Relaxed structures from a DFT study of Ti on Mo's site beside a vacancy of Se in free-standing monolayer 2H-MoSe2

They can include metastable forms and reference structures, such as a clean host or a free molecule. Learned potentials proposed many of the starting structures, and made any amorphous part.

A slab (Mo35Se71Ti, charge +2), relaxed in r2SCAN+rVV10:
107
Lattice="19.822 0 0 -9.911 17.1663 0 0 0 19" pbc="T T F"
Se -8.163 16.131 7.741
Se 8.16 16.131 7.745
Se 3.35 1.935 7.849
Se 16.471 1.933 7.848
Se -1.698 4.82 7.847
Se 6.633 1.923 7.901
Se 9.911 1.913 7.919
Se 13.188 1.923 7.902
Se 1.698 4.818 7.85
Se 4.974 4.788 7.924
Se 8.264 4.779 7.93
Se 11.557 4.779 7.93
Se 14.848 4.787 7.924
Se -3.317 7.644 7.924
Se -0.001 7.622 7.927
Se 3.315 7.644 7.923
Se 6.614 7.633 7.932
Se 9.91 7.624 7.931
Se 13.207 7.633 7.932
Se -4.949 10.478 7.921
Se -1.653 10.487 7.924
Se 1.651 10.487 7.924
Se 4.947 10.477 7.921
Se 8.251 10.468 7.92
Se 11.569 10.467 7.92
Se -6.59 13.31 7.898
Se -3.294 13.341 7.911
Se -0.001 13.343 7.918
Se 3.291 13.341 7.911
Se 6.587 13.309 7.898
Se 9.91 13.297 7.87
Se -4.912 16.204 7.879
Se -1.641 16.212 7.912
Se 1.64 16.212 7.912
Se 4.909 16.203 7.879
Se -0.001 1.852 8.205
Ti 9.913 16.827 9.319
Mo 3.317 0.015 9.487
Mo 16.501 0.012 9.488
Mo 1.738 2.974 9.489
Mo 18.083 2.978 9.486
Mo 8.273 14.287 9.515
Mo 11.547 14.288 9.515
Mo 6.612 0.014 9.558
Mo 9.91 0.004 9.576
Mo 13.208 0.014 9.559
Mo 4.969 2.859 9.558
Mo 8.265 2.866 9.581
Mo 11.557 2.865 9.581
Mo 14.853 2.858 9.558
Mo -3.301 5.734 9.582
Mo -0.001 5.663 9.551
Mo 3.3 5.735 9.583
Mo 6.613 5.731 9.591
Mo 9.91 5.725 9.594
Mo 13.209 5.731 9.591
Mo -1.66 8.579 9.582
Mo 1.659 8.578 9.582
Mo 4.958 8.582 9.592
Mo 8.265 8.579 9.593
Mo 11.556 8.578 9.593
Mo 14.862 8.583 9.592
Mo -3.307 11.442 9.582
Mo -0.001 11.439 9.583
Mo 3.305 11.442 9.582
Mo 6.597 11.425 9.577
Mo 9.91 11.433 9.568
Mo 13.223 11.426 9.577
Mo -4.954 14.306 9.554
Mo -1.651 14.305 9.574
Mo 1.649 14.305 9.575
Mo 4.951 14.306 9.554
Se -8.288 16.27 11.134
Se 8.285 16.266 11.13
Se 3.261 1.915 11.177
Se 6.607 1.909 11.231
Se 9.911 1.905 11.243
Se 13.215 1.909 11.231
Se 16.565 1.914 11.176
Se 1.644 4.75 11.235
Se -1.644 4.751 11.236
Se 4.958 4.762 11.23
Se 14.864 4.762 11.23
Se -3.305 7.632 11.249
Se -0.001 7.591 11.216
Se 3.303 7.632 11.25
Se -4.954 10.493 11.25
Se -1.653 10.487 11.243
Se 1.651 10.487 11.242
Se 4.952 10.493 11.25
Se 8.258 10.493 11.242
Se 11.562 10.493 11.242
Se -6.625 13.363 11.205
Se -3.312 13.361 11.231
Se -0.001 13.352 11.237
Se 3.31 13.36 11.231
Se 6.622 13.361 11.204
Se 9.911 13.359 11.199
Se -4.974 16.233 11.19
Se -1.659 16.218 11.229
Se 1.657 16.217 11.23
Se 4.971 16.231 11.191
Se 8.26 4.767 11.251
Se 11.562 4.767 11.251
Se 6.611 7.633 11.255
Se 9.91 7.627 11.259
Se 13.21 7.633 11.256

A slab (Mo35Se71Ti, charge +2, net moment 2 μB), relaxed in r2SCAN+rVV10:
107
Lattice="19.822 0 0 -9.911 17.1663 0 0 0 19" pbc="T T F"
Se 3.345 1.927 7.844
Se 16.476 1.925 7.848
Se -1.698 4.819 7.845
Se 1.697 4.817 7.845
Se -8.168 16.129 7.752
Se 8.166 16.129 7.757
Se 6.628 1.923 7.894
Se 9.912 1.916 7.907
Se 13.195 1.923 7.897
Se 4.97 4.79 7.914
Se 8.266 4.779 7.919
Se 11.557 4.779 7.921
Se 14.852 4.789 7.917
Se -3.318 7.642 7.917
Se 0 7.623 7.922
Se 3.317 7.642 7.914
Se 6.613 7.634 7.92
Se 9.911 7.63 7.92
Se 13.209 7.633 7.923
Se -4.948 10.479 7.913
Se -1.651 10.485 7.916
Se 1.649 10.485 7.916
Se 4.948 10.48 7.912
Se 8.254 10.472 7.912
Se 11.567 10.472 7.913
Se -6.586 13.308 7.889
Se -3.295 13.34 7.905
Se 0 13.345 7.909
Se 3.294 13.34 7.905
Se 6.584 13.308 7.89
Se 9.911 13.31 7.873
Se -4.912 16.203 7.874
Se -1.64 16.211 7.904
Se 1.64 16.211 7.905
Se 4.91 16.202 7.876
Se -0.001 1.867 8.219
Ti 9.915 16.843 9.337
Mo 3.324 0.013 9.489
Mo 16.494 0.008 9.491
Mo 1.747 2.981 9.495
Mo 18.076 2.986 9.496
Mo 0 5.668 9.548
Mo -4.955 14.305 9.548
Mo 4.953 14.304 9.55
Mo 8.255 14.283 9.516
Mo 11.566 14.283 9.515
Mo 6.614 0.013 9.551
Mo 9.911 0.009 9.568
Mo 13.207 0.012 9.553
Mo 4.964 2.862 9.552
Mo 8.264 2.864 9.57
Mo 11.557 2.864 9.572
Mo 14.857 2.862 9.555
Mo -3.3 5.733 9.577
Mo 3.299 5.733 9.574
Mo 6.613 5.73 9.58
Mo 9.911 5.73 9.583
Mo 13.209 5.73 9.583
Mo -1.659 8.576 9.576
Mo 1.659 8.577 9.575
Mo 4.959 8.585 9.581
Mo 8.263 8.579 9.581
Mo 11.559 8.579 9.582
Mo 14.862 8.586 9.583
Mo -6.598 11.427 9.57
Mo -3.304 11.439 9.575
Mo -0.001 11.441 9.574
Mo 3.303 11.438 9.574
Mo 6.597 11.427 9.569
Mo 9.91 11.437 9.561
Mo -1.65 14.303 9.566
Mo 1.649 14.303 9.567
Se -8.277 16.256 11.137
Se 8.277 16.254 11.136
Se 3.271 1.908 11.175
Se 6.606 1.91 11.221
Se 9.91 1.908 11.235
Se 13.215 1.91 11.223
Se 16.554 1.907 11.176
Se -1.643 4.755 11.239
Se 1.645 4.754 11.236
Se 4.959 4.767 11.222
Se 8.262 4.768 11.238
Se 11.559 4.768 11.24
Se 14.863 4.767 11.225
Se -3.307 7.634 11.242
Se 0.001 7.598 11.213
Se 3.307 7.633 11.24
Se 6.61 7.633 11.244
Se 9.91 7.631 11.248
Se 13.211 7.634 11.246
Se -4.953 10.495 11.242
Se -1.651 10.487 11.235
Se 1.65 10.486 11.235
Se 4.952 10.493 11.241
Se 8.26 10.493 11.232
Se 11.561 10.494 11.233
Se -6.617 13.357 11.204
Se -3.311 13.358 11.223
Se -0.001 13.353 11.23
Se 3.31 13.357 11.224
Se 6.616 13.355 11.205
Se 9.912 13.365 11.192
Se -4.967 16.229 11.186
Se -1.656 16.216 11.22
Se 1.654 16.216 11.222
Se 4.965 16.227 11.19

A slab (Mo35Se71Ti, charge +2, net moment 4 μB), relaxed in r2SCAN+rVV10:
107
Lattice="19.822 0 0 -9.911 17.1663 0 0 0 19" pbc="T T F"
Se 3.321 1.924 7.816
Se 16.5 1.923 7.817
Se -1.683 4.808 7.788
Se 1.682 4.809 7.788
Se -8.21 16.16 7.791
Se 8.209 16.16 7.791
Se -0.001 1.923 7.904
Se 6.617 1.919 7.872
Se 9.911 1.916 7.883
Se 13.204 1.919 7.872
Se 4.965 4.78 7.875
Se 8.264 4.773 7.89
Se 11.558 4.773 7.89
Se 14.856 4.78 7.876
Se -3.316 7.637 7.875
Se 0 7.637 7.869
Se 3.315 7.637 7.874
Se 6.61 7.629 7.884
Se 9.911 7.628 7.892
Se 13.211 7.629 7.885
Se -4.952 10.482 7.882
Se -1.651 10.491 7.875
Se 1.65 10.491 7.875
Se 4.952 10.482 7.882
Se 8.259 10.477 7.884
Se 11.563 10.477 7.884
Se -6.582 13.317 7.857
Se -3.296 13.345 7.877
Se 3.295 13.345 7.877
Se 6.581 13.317 7.857
Se 9.911 13.336 7.86
Se 0 13.351 7.878
Se -4.92 16.207 7.851
Se -1.642 16.215 7.877
Se 1.641 16.215 7.877
Se 4.919 16.207 7.851
Mo -1.674 2.959 9.433
Mo 1.674 2.959 9.433
Ti 9.911 17.068 9.369
Mo 3.325 0.006 9.477
Mo 6.611 0.009 9.527
Mo 9.911 0.009 9.542
Mo 13.21 0.008 9.528
Mo 16.496 0.006 9.478
Mo 4.945 2.862 9.521
Mo 8.258 2.862 9.545
Mo 11.563 2.862 9.545
Mo 14.876 2.863 9.522
Mo -3.291 5.719 9.527
Mo 0 5.678 9.486
Mo 3.291 5.719 9.526
Mo 6.606 5.726 9.546
Mo 13.215 5.726 9.546
Mo -1.658 8.58 9.53
Mo 1.658 8.58 9.53
Mo 4.958 8.58 9.544
Mo 8.255 8.578 9.55
Mo 14.863 8.58 9.544
Mo -3.3 11.439 9.54
Mo 0 11.442 9.538
Mo 3.299 11.439 9.54
Mo 6.605 11.436 9.539
Mo 9.911 11.448 9.536
Mo 13.216 11.436 9.539
Mo -8.228 14.274 9.503
Mo -4.958 14.31 9.524
Mo -1.65 14.306 9.537
Mo 1.65 14.306 9.537
Mo 4.958 14.31 9.524
Mo 8.228 14.274 9.503
Mo 9.911 5.725 9.553
Mo 11.566 8.579 9.55
Se 3.224 1.914 11.131
Se 16.597 1.914 11.131
Se -8.278 16.253 11.108
Se 8.278 16.253 11.108
Se 6.59 1.911 11.192
Se 9.911 1.911 11.207
Se 13.231 1.911 11.192
Se -1.62 4.738 11.176
Se 1.62 4.738 11.175
Se 4.943 4.765 11.187
Se 8.256 4.767 11.208
Se 11.565 4.767 11.208
Se 14.878 4.765 11.188
Se -3.298 7.621 11.194
Se 0 7.597 11.164
Se 3.298 7.621 11.194
Se 6.603 7.628 11.211
Se 9.911 7.631 11.212
Se 13.218 7.628 11.212
Se -4.952 10.489 11.202
Se -1.648 10.483 11.198
Se 1.648 10.482 11.197
Se 4.951 10.489 11.202
Se 8.26 10.492 11.202
Se 11.561 10.492 11.202
Se -6.601 13.351 11.19
Se -3.308 13.355 11.192
Se 0 13.351 11.198
Se 3.307 13.355 11.192
Se 6.601 13.351 11.19
Se 9.911 13.372 11.17
Se -4.963 16.228 11.171
Se -1.655 16.217 11.195
Se 1.654 16.217 11.195
Se 4.962 16.228 11.172

A slab (Mo35Se71Ti, charge +2, net moment 6 μB), relaxed in r2SCAN+rVV10:
107
Lattice="19.822 0 0 -9.911 17.1663 0 0 0 19" pbc="T T F"
Se 3.399 1.871 7.776
Se 16.422 1.871 7.78
Se -1.662 4.863 7.796
Se 1.66 4.863 7.794
Se -8.214 16.159 7.826
Se 8.212 16.159 7.827
Se 6.644 1.907 7.877
Se 9.911 1.907 7.893
Se 13.178 1.907 7.88
Se 4.978 4.78 7.866
Se 8.27 4.772 7.895
Se 11.552 4.772 7.897
Se 14.843 4.779 7.87
Se 6.614 7.635 7.893
Se 9.911 7.632 7.905
Se 13.207 7.634 7.895
Se -3.323 7.656 7.88
Se -0.001 7.689 7.867
Se 3.322 7.657 7.877
Se -4.957 10.49 7.902
Se -1.655 10.504 7.896
Se 1.653 10.504 7.895
Se 4.956 10.491 7.9
Se 8.261 10.482 7.903
Se 11.561 10.482 7.903
Se -6.582 13.318 7.877
Se -3.293 13.342 7.9
Se 0 13.349 7.902
Se 3.292 13.343 7.901
Se 6.581 13.318 7.877
Se 9.91 13.341 7.893
Se -4.905 16.184 7.865
Se -1.636 16.206 7.895
Se 1.636 16.206 7.896
Se 4.904 16.185 7.868
Se -0.001 1.928 7.955
Mo 1.815 2.916 9.368
Mo 18.006 2.917 9.371
Ti 9.911 17.079 9.415
Mo 6.618 0.002 9.542
Mo 13.202 0.002 9.544
Mo 4.964 2.854 9.513
Mo 14.858 2.854 9.516
Mo -3.306 5.728 9.514
Mo 3.305 5.727 9.511
Mo 6.609 5.723 9.546
Mo 13.212 5.723 9.549
Mo 0 5.768 9.494
Mo -1.659 8.589 9.545
Mo 1.659 8.589 9.544
Mo -8.217 14.268 9.534
Mo -4.956 14.302 9.548
Mo 4.955 14.301 9.549
Mo 8.216 14.268 9.535
Mo -6.56 17.152 9.495
Mo 6.559 17.152 9.497
Mo 9.91 0.005 9.559
Mo 8.267 2.861 9.553
Mo 11.554 2.861 9.555
Mo 9.91 5.725 9.561
Mo 4.962 8.584 9.555
Mo 8.255 8.58 9.563
Mo 11.566 8.58 9.564
Mo 14.859 8.584 9.557
Mo -3.303 11.44 9.563
Mo 0 11.444 9.562
Mo 3.302 11.44 9.562
Mo 6.609 11.44 9.561
Mo 9.911 11.446 9.56
Mo 13.212 11.441 9.562
Mo -1.648 14.304 9.561
Mo 1.647 14.304 9.562
Se 3.264 1.895 11.15
Se -1.627 4.724 11.131
Se 1.627 4.724 11.128
Se -8.266 16.252 11.135
Se 8.266 16.251 11.137
Se 6.599 1.913 11.198
Se 9.91 1.91 11.222
Se 13.221 1.913 11.2
Se 16.557 1.895 11.153
Se 4.943 4.758 11.18
Se 8.256 4.769 11.214
Se 11.564 4.769 11.216
Se 14.877 4.759 11.184
Se -3.305 7.614 11.2
Se 0 7.633 11.191
Se 3.305 7.613 11.198
Se 6.604 7.621 11.22
Se 9.91 7.629 11.223
Se 13.216 7.622 11.222
Se -4.956 10.485 11.223
Se -1.653 10.485 11.22
Se 1.652 10.484 11.219
Se 4.955 10.484 11.221
Se 8.261 10.487 11.223
Se 11.56 10.488 11.224
Se -6.596 13.347 11.222
Se -0.001 13.35 11.224
Se 6.595 13.346 11.222
Se -3.305 13.352 11.217
Se 3.304 13.351 11.217
Se 9.911 13.371 11.196
Se -4.948 16.217 11.194
Se -1.652 16.216 11.216
Se 1.65 16.216 11.217
Se 4.947 16.216 11.196

A slab (Mo35Se71Ti, net moment 2 μB), relaxed in r2SCAN+rVV10:
107
Lattice="19.822 0 0 -9.911 17.1663 0 0 0 19" pbc="T T F"
Se 3.324 1.935 7.838
Se 16.504 1.919 7.838
Se -1.675 4.807 7.808
Se 1.682 4.781 7.83
Se -8.219 16.161 7.765
Se 8.214 16.169 7.795
Se 0.002 1.891 7.905
Se 6.618 1.917 7.894
Se 9.911 1.913 7.912
Se 13.205 1.916 7.894
Se 4.966 4.779 7.902
Se 8.263 4.774 7.917
Se 11.561 4.773 7.918
Se 14.86 4.776 7.899
Se -3.312 7.638 7.899
Se 0.003 7.635 7.889
Se 3.312 7.634 7.896
Se 6.611 7.631 7.914
Se 9.912 7.627 7.92
Se 13.212 7.631 7.915
Se -4.953 10.485 7.907
Se -1.653 10.492 7.901
Se 1.651 10.491 7.9
Se 4.951 10.482 7.904
Se 8.256 10.48 7.907
Se 11.567 10.48 7.91
Se -6.598 13.33 7.887
Se -3.301 13.348 7.899
Se -0.002 13.35 7.903
Se 3.295 13.344 7.897
Se 6.596 13.326 7.883
Se 9.915 13.328 7.873
Se -4.94 16.213 7.876
Se -1.648 16.213 7.9
Se 1.642 16.213 7.901
Se 4.921 16.2 7.868
Mo -1.651 2.947 9.437
Ti 9.961 17.037 9.371
Mo 3.293 0.031 9.487
Mo 6.607 0.006 9.547
Mo 13.214 0.005 9.547
Mo 1.658 2.904 9.456
Mo 4.951 2.863 9.542
Mo 14.878 2.859 9.538
Mo -3.288 5.717 9.544
Mo 0.001 5.683 9.506
Mo 3.291 5.723 9.549
Mo -4.961 14.31 9.543
Mo 4.953 14.305 9.541
Mo 8.262 14.295 9.515
Mo 11.558 14.297 9.517
Mo 6.592 17.16 9.49
Mo 9.909 0.001 9.563
Mo 8.256 2.864 9.568
Mo 11.567 2.861 9.568
Mo 6.607 5.726 9.57
Mo 9.912 5.723 9.578
Mo 13.22 5.724 9.57
Mo -4.954 8.581 9.569
Mo -1.653 8.579 9.552
Mo 1.657 8.578 9.551
Mo 4.952 8.579 9.567
Mo 8.26 8.583 9.574
Mo 11.564 8.581 9.575
Mo -6.602 11.441 9.562
Mo -3.303 11.443 9.562
Mo -0.001 11.441 9.559
Mo 3.302 11.441 9.56
Mo 6.599 11.436 9.559
Mo 9.91 11.444 9.556
Mo -1.653 14.306 9.559
Mo 1.65 14.304 9.558
Se 16.613 1.907 11.138
Se -8.299 16.277 11.149
Se 8.291 16.266 11.119
Se 3.23 1.917 11.154
Se 6.59 1.906 11.212
Se 9.911 1.906 11.224
Se 13.238 1.907 11.211
Se -1.611 4.727 11.187
Se 1.619 4.72 11.179
Se 4.941 4.762 11.207
Se 8.255 4.767 11.231
Se 11.57 4.766 11.23
Se 14.887 4.757 11.206
Se -3.292 7.617 11.213
Se 0.003 7.592 11.184
Se 3.294 7.619 11.216
Se 6.603 7.631 11.23
Se 9.911 7.631 11.235
Se 13.221 7.629 11.231
Se -4.952 10.493 11.224
Se -1.65 10.483 11.216
Se 1.649 10.483 11.214
Se 4.951 10.491 11.222
Se 8.258 10.499 11.221
Se 11.563 10.499 11.222
Se -6.622 13.37 11.198
Se -3.314 13.36 11.211
Se -0.002 13.351 11.216
Se 3.309 13.355 11.211
Se 6.619 13.364 11.195
Se 9.914 13.373 11.19
Se -4.991 16.238 11.177
Se -1.663 16.215 11.214
Se 1.657 16.215 11.213
Se 4.972 16.223 11.185

A slab (Mo35Se71Ti), relaxed in r2SCAN+rVV10:
107
Lattice="19.822 0 0 -9.911 17.1663 0 0 0 19" pbc="T T F"
Se 3.354 1.934 7.825
Se 16.468 1.933 7.825
Se -1.698 4.806 7.838
Se 1.697 4.805 7.838
Se -8.186 16.122 7.76
Se 8.186 16.123 7.762
Se 6.628 1.919 7.891
Se 9.911 1.914 7.91
Se 13.194 1.919 7.891
Se 4.972 4.789 7.911
Se 8.264 4.78 7.919
Se 11.557 4.78 7.918
Se 14.85 4.788 7.911
Se -3.315 7.643 7.906
Se 0 7.624 7.906
Se 3.314 7.642 7.906
Se 6.612 7.636 7.921
Se 9.911 7.633 7.927
Se 13.209 7.636 7.921
Se -4.948 10.479 7.913
Se -1.65 10.484 7.907
Se 1.65 10.484 7.907
Se 4.948 10.479 7.914
Se 8.256 10.481 7.914
Se 11.565 10.481 7.914
Se -6.577 13.307 7.877
Se -3.291 13.339 7.898
Se 0 13.343 7.905
Se 3.292 13.339 7.898
Se 6.577 13.308 7.878
Se 9.911 13.329 7.892
Se -4.925 16.205 7.874
Se -1.642 16.209 7.895
Se 1.642 16.209 7.895
Se 4.925 16.204 7.874
Se 0 1.854 8.167
Ti 9.912 16.896 9.354
Mo 3.307 0.036 9.474
Mo 6.617 0.006 9.543
Mo 13.205 0.006 9.543
Mo 16.514 0.035 9.474
Mo 1.73 2.939 9.464
Mo 4.964 2.861 9.542
Mo 14.858 2.861 9.542
Mo 18.091 2.94 9.463
Mo 0 5.673 9.527
Mo -8.217 14.283 9.515
Mo -4.953 14.295 9.54
Mo 4.952 14.295 9.541
Mo 8.217 14.284 9.515
Mo 9.911 -0.001 9.56
Mo 8.26 2.866 9.567
Mo 11.562 2.867 9.567
Mo -3.298 5.738 9.562
Mo 3.297 5.737 9.563
Mo 6.613 5.731 9.577
Mo 9.911 5.726 9.582
Mo 13.209 5.731 9.576
Mo -4.954 8.581 9.577
Mo -1.657 8.576 9.563
Mo 1.657 8.576 9.563
Mo 4.954 8.581 9.578
Mo 8.258 8.586 9.582
Mo 11.564 8.586 9.582
Mo -6.597 11.435 9.566
Mo -3.297 11.439 9.566
Mo 0 11.436 9.565
Mo 3.297 11.439 9.567
Mo 6.596 11.435 9.567
Mo 9.911 11.44 9.561
Mo -1.651 14.304 9.558
Mo 1.65 14.304 9.558
Se -8.275 16.248 11.13
Se 8.276 16.25 11.129
Se 3.26 1.911 11.163
Se 6.601 1.904 11.211
Se 9.911 1.904 11.222
Se 13.221 1.904 11.211
Se 16.562 1.911 11.163
Se -1.637 4.734 11.199
Se 1.637 4.734 11.199
Se 4.952 4.762 11.212
Se 8.258 4.767 11.235
Se 11.563 4.767 11.235
Se 14.87 4.762 11.212
Se -3.299 7.628 11.231
Se 0 7.588 11.196
Se 3.299 7.627 11.231
Se 6.606 7.633 11.239
Se 9.911 7.634 11.24
Se 13.216 7.633 11.239
Se -4.949 10.492 11.23
Se -1.648 10.482 11.224
Se 1.647 10.482 11.224
Se 4.948 10.492 11.23
Se 8.259 10.503 11.229
Se 11.562 10.503 11.229
Se -6.602 13.356 11.207
Se -3.307 13.358 11.213
Se 0 13.351 11.216
Se 3.306 13.358 11.213
Se 6.602 13.356 11.208
Se 9.911 13.386 11.174
Se -4.983 16.234 11.164
Se -1.658 16.214 11.213
Se 1.658 16.214 11.213
Se 4.983 16.234 11.165

A slab (Mo35Se71Ti, net moment 2 μB), relaxed in r2SCAN+rVV10:
107
Lattice="19.822 0 0 -9.911 17.1663 0 0 0 19" pbc="T T F"
Se 0 1.909 7.829
Se 3.326 1.934 7.8
Se 16.496 1.935 7.8
Se -1.681 4.779 7.796
Se 1.681 4.779 7.797
Se -6.574 13.321 7.848
Se 6.574 13.321 7.848
Se -8.233 16.168 7.804
Se 8.233 16.168 7.805
Se 6.617 1.916 7.869
Se 9.911 1.914 7.884
Se 13.206 1.916 7.869
Se 4.966 4.778 7.872
Se 8.263 4.774 7.887
Se 11.559 4.774 7.887
Se 14.856 4.778 7.872
Se -3.311 7.633 7.866
Se 0 7.629 7.856
Se 3.311 7.632 7.866
Se 6.611 7.631 7.885
Se 9.911 7.631 7.894
Se 13.211 7.631 7.885
Se -4.952 10.482 7.881
Se -1.651 10.488 7.869
Se 1.651 10.488 7.869
Se 4.951 10.481 7.881
Se 8.259 10.486 7.882
Se 11.563 10.486 7.883
Se -3.293 13.347 7.87
Se 0 13.349 7.873
Se 3.293 13.347 7.87
Se 9.911 13.355 7.881
Se -4.935 16.214 7.852
Se -1.644 16.214 7.868
Se 1.644 16.214 7.869
Se 4.935 16.214 7.853
Mo -1.654 2.887 9.414
Mo 1.654 2.886 9.414
Ti 9.911 17.157 9.388
Mo 3.303 0.04 9.465
Mo 6.614 0.003 9.52
Mo 9.911 0 9.534
Mo 13.208 0.003 9.52
Mo 16.52 0.04 9.465
Mo 4.945 2.863 9.513
Mo 8.256 2.865 9.539
Mo 11.567 2.865 9.539
Mo 14.877 2.863 9.513
Mo -3.292 5.72 9.516
Mo 0 5.678 9.472
Mo 3.291 5.72 9.516
Mo 6.607 5.726 9.541
Mo 9.911 5.723 9.549
Mo 13.215 5.726 9.541
Mo -4.952 8.576 9.538
Mo -1.654 8.575 9.52
Mo 1.654 8.575 9.52
Mo 4.951 8.576 9.538
Mo 8.256 8.587 9.547
Mo 11.566 8.586 9.547
Mo -6.603 11.443 9.535
Mo -3.297 11.441 9.532
Mo 0 11.438 9.528
Mo 3.297 11.441 9.531
Mo 6.603 11.442 9.535
Mo 9.91 11.446 9.535
Mo -8.194 14.283 9.505
Mo -4.954 14.303 9.517
Mo -1.649 14.308 9.528
Mo 1.65 14.308 9.528
Mo 4.954 14.302 9.517
Mo 8.194 14.284 9.505
Se 3.222 1.919 11.129
Se 16.601 1.92 11.13
Se -1.616 4.708 11.137
Se 1.616 4.708 11.137
Se -8.284 16.262 11.1
Se 8.285 16.261 11.099
Se 6.588 1.907 11.181
Se 9.911 1.907 11.194
Se 13.234 1.906 11.182
Se 4.939 4.763 11.178
Se 8.254 4.767 11.202
Se 11.568 4.767 11.202
Se 14.883 4.762 11.178
Se -3.29 7.614 11.185
Se 0 7.584 11.152
Se 3.29 7.614 11.185
Se 6.601 7.629 11.202
Se 9.911 7.633 11.204
Se 13.221 7.629 11.202
Se -4.947 10.487 11.191
Se -1.647 10.478 11.185
Se 1.647 10.478 11.185
Se 4.947 10.487 11.191
Se 8.258 10.5 11.198
Se 11.563 10.5 11.198
Se 0 13.349 11.185
Se -6.587 13.353 11.193
Se -3.303 13.357 11.182
Se 3.303 13.357 11.183
Se 6.587 13.353 11.192
Se 9.911 13.389 11.152
Se -4.98 16.238 11.15
Se -1.657 16.215 11.187
Se 1.657 16.215 11.187
Se 4.98 16.237 11.15

A slab (Mo35Se71Ti, net moment 4 μB), relaxed in r2SCAN+rVV10:
107
Lattice="19.822 0 0 -9.911 17.1663 0 0 0 19" pbc="T T F"
Se 3.36 1.89 7.795
Se 16.461 1.89 7.796
Se -1.672 4.851 7.782
Se 1.67 4.851 7.782
Se -8.213 16.168 7.806
Se 8.212 16.168 7.806
Se -0.001 1.921 7.942
Se 6.631 1.908 7.873
Se 9.91 1.908 7.89
Se 13.19 1.908 7.873
Se 4.967 4.78 7.873
Se 8.264 4.773 7.893
Se 11.556 4.772 7.894
Se 14.853 4.78 7.874
Se 6.611 7.636 7.896
Se 9.91 7.631 7.902
Se 13.209 7.636 7.897
Se -3.316 7.654 7.88
Se -0.001 7.656 7.878
Se 3.314 7.655 7.879
Se -4.954 10.49 7.897
Se -1.653 10.5 7.893
Se 1.651 10.5 7.893
Se 4.952 10.49 7.896
Se 8.256 10.485 7.901
Se 11.564 10.484 7.901
Se -6.599 13.328 7.886
Se -3.296 13.343 7.892
Se -0.001 13.349 7.895
Se 3.294 13.343 7.892
Se 6.597 13.328 7.886
Se 9.91 13.332 7.875
Se -4.915 16.191 7.863
Se -1.641 16.207 7.888
Se 1.64 16.207 7.888
Se 4.914 16.191 7.864
Mo 1.751 2.954 9.392
Mo 18.07 2.954 9.393
Ti 9.91 17.051 9.396
Mo 6.615 0.003 9.535
Mo 9.91 0.002 9.549
Mo 13.205 0.003 9.535
Mo 4.957 2.851 9.511
Mo 8.261 2.861 9.547
Mo 11.559 2.861 9.547
Mo 14.864 2.851 9.511
Mo -3.298 5.733 9.515
Mo -0.001 5.713 9.496
Mo 3.296 5.733 9.515
Mo 6.607 5.724 9.545
Mo 13.213 5.724 9.545
Mo -1.657 8.589 9.541
Mo 1.656 8.589 9.541
Mo -4.95 14.302 9.54
Mo 4.949 14.302 9.54
Mo 8.262 14.292 9.523
Mo 11.559 14.292 9.523
Mo -6.572 17.158 9.491
Mo 6.571 17.158 9.492
Mo 9.91 5.723 9.556
Mo -4.957 8.586 9.553
Mo 4.956 8.586 9.553
Mo 8.259 8.581 9.559
Mo 11.561 8.581 9.56
Mo -6.601 11.438 9.555
Mo -3.303 11.443 9.556
Mo -0.001 11.445 9.555
Mo 3.302 11.443 9.555
Mo 6.6 11.438 9.555
Mo 9.91 11.445 9.553
Mo -1.65 14.304 9.552
Mo 1.649 14.304 9.552
Se 3.245 1.904 11.136
Se 16.575 1.904 11.137
Se -8.273 16.266 11.135
Se 8.272 16.266 11.136
Se 6.593 1.911 11.191
Se 9.91 1.908 11.208
Se 13.228 1.911 11.192
Se -1.632 4.728 11.154
Se 1.631 4.728 11.154
Se 4.937 4.758 11.174
Se 8.253 4.766 11.207
Se 11.567 4.766 11.208
Se 14.883 4.758 11.175
Se -3.299 7.618 11.198
Se -0.001 7.608 11.177
Se 3.297 7.618 11.197
Se 6.603 7.624 11.212
Se 9.91 7.627 11.218
Se 13.217 7.624 11.212
Se -4.953 10.488 11.216
Se -1.651 10.485 11.211
Se 1.65 10.485 11.21
Se 4.951 10.488 11.216
Se 8.258 10.493 11.214
Se 11.563 10.493 11.214
Se -6.615 13.36 11.196
Se -3.306 13.354 11.208
Se -0.001 13.352 11.212
Se 3.305 13.354 11.208
Se 6.613 13.36 11.196
Se 9.91 13.367 11.195
Se -4.955 16.218 11.183
Se -1.655 16.217 11.204
Se 1.653 16.217 11.204
Se 4.954 16.218 11.183
